Relaxed crystal structures

CuGa2AsS2 (I-4m2), relaxed in r2SCAN:
{"group": "I-4m2", "cell": {"a": 3.841, "c": 16.244}, "sites": [["Cu", "2a", 0, 0, 0], ["Ga", "4e", 0, 0, 0.3394], ["As", "2c", 0, 0.5, 0.25], ["S", "4f", 0, 0.5, 0.5782]]}

Ga5As3Te3 (Pmm2), relaxed in r2SCAN:
{"group": "Pmm2", "cell": {"a": 4.086, "b": 12.309, "c": 5.821}, "sites": [["Ga", "1a", 0, 0, 0], ["Ga", "2g", 0, 0.3296, 0.024], ["Ga", "2h", 0.5, 0.1573, 0.4982], ["As", "1c", 0.5, 0, 0.7566], ["As", "2g", 0, 0.161, 0.2551], ["Te", "1b", 0, 0.5, 0.2809], ["Te", "2h", 0.5, 0.3405, 0.7337]]}

Ga5As3Te3 (Pc), relaxed in r2SCAN:
{"group": "Pc", "cell": {"a": 10.059, "b": 8.188, "c": 7.069, "beta": 89.66}, "sites": [["Ga", "2a", 0, 0.3701, 0], ["Ga", "2a", 0.3299, 0.8717, 0.343], ["Ga", "2a", 0.3364, 0.3771, 0.3415], ["Ga", "2a", 0.6503, 0.8643, 0.666], ["Ga", "2a", 0.6591, 0.3858, 0.681], ["Te", "2a", 0.0746, 0.8851, 0.32], ["Te", "2a", 0.0732, 0.3461, 0.3577], ["Te", "2a", 0.7615, 0.8748, 0.0058], ["As", "2a", 0.4093, 0.8751, 0.6754], ["As", "2a", 0.4154, 0.3756, 0.6752], ["As", "2a", 0.749, 0.3763, 0.0064]]}

HgGa4As4S (R3m), relaxed in r2SCAN:
{"group": "R3m", "cell": {"a": 4.026, "c": 49.829}, "sites": [["Hg", "3a", 0, 0, 0], ["Ga", "3a", 0, 0, 0.1982], ["Ga", "3a", 0, 0, 0.4003], ["Ga", "3a", 0, 0, 0.5968], ["Ga", "3a", 0, 0, 0.7993], ["As", "3a", 0, 0, 0.0511], ["As", "3a", 0, 0, 0.2475], ["As", "3a", 0, 0, 0.4497], ["As", "3a", 0, 0, 0.8486], ["S", "3a", 0, 0, 0.6427]]}

HgGa4As4S (Cm), relaxed in r2SCAN:
{"group": "Cm", "cell": {"a": 13.4, "b": 4.021, "c": 9.918, "beta": 119.12}, "sites": [["Hg", "2a", 0, 0, 0], ["Ga", "2a", 0.2086, 0, 0.8104], ["Ga", "2a", 0.4126, 0, 0.6051], ["Ga", "2a", 0.6174, 0, 0.4193], ["Ga", "2a", 0.8111, 0, 0.2174], ["S", "2a", 0.6275, 0, 0.1907], ["As", "2a", 0.7968, 0, 0.9634], ["As", "2a", 0.0101, 0, 0.748], ["As", "2a", 0.2163, 0, 0.5659], ["As", "2a", 0.4144, 0, 0.358]]}

Ga4GeSb2Te (I-4), relaxed in r2SCAN:
{"group": "I-4", "cell": {"a": 6.056, "c": 12.077}, "sites": [["Ga", "8g", 0.2581, 0.2286, 0.1354], ["Sb", "2a", 0, 0, 0], ["Te", "2b", 0, 0, 0.5], ["Sb", "2c", 0, 0.5, 0.25], ["Ge", "2d", 0, 0.5, 0.75]]}
